Relaxed surfaces of TiOF (P21/c)

Miller indices refer to the conventional cell with roughly a = 5.9 Å, b = 4.8 Å, c = 5.6 Å, beta = 121.8°. A slab's termination, or an adsorbate's site, needn't be the most stable one. Unless it was free, the lattice is the bulk crystal's, which may come from another functional.

A (100) slab (12 F, 12 O and 12 Ti atoms), relaxed in PBEsol:
36
Lattice="4.6564 0 0 0 5.6295 0 0 0 28.9207" pbc="T T F"
F 1.278 0.407 7.419
F 1.05 3.222 7.419
Ti 2.257 2.001 8.4
Ti 0.071 4.816 8.4
O 3.615 0.731 8.715
O 3.37 3.545 8.715
O 1.295 2.037 10.075
O 1.033 4.852 10.075
Ti 4.631 0.769 10.44
Ti 2.354 3.584 10.44
F 3.725 2.458 11.451
F 3.259 5.272 11.451
F 0.921 0.774 12.416
F 1.407 3.588 12.416
Ti 4.653 2.461 13.412
Ti 2.331 5.275 13.412
O 3.357 1.192 13.826
O 3.628 4.007 13.826
O 1.029 2.47 15.095
O 1.299 5.285 15.095
Ti 2.325 1.201 15.508
Ti 0.003 4.016 15.508
F 3.735 0.074 16.505
F 3.249 2.888 16.505
F 1.397 1.204 17.47
F 0.931 4.019 17.47
Ti 0.025 0.078 18.481
Ti 2.303 2.893 18.481
O 3.623 1.624 18.846
O 3.362 4.439 18.846
O 1.042 0.117 20.206
O 1.287 2.931 20.206
Ti 4.585 1.661 20.521
Ti 2.399 4.476 20.521
F 3.379 0.44 21.501
F 3.606 3.254 21.501
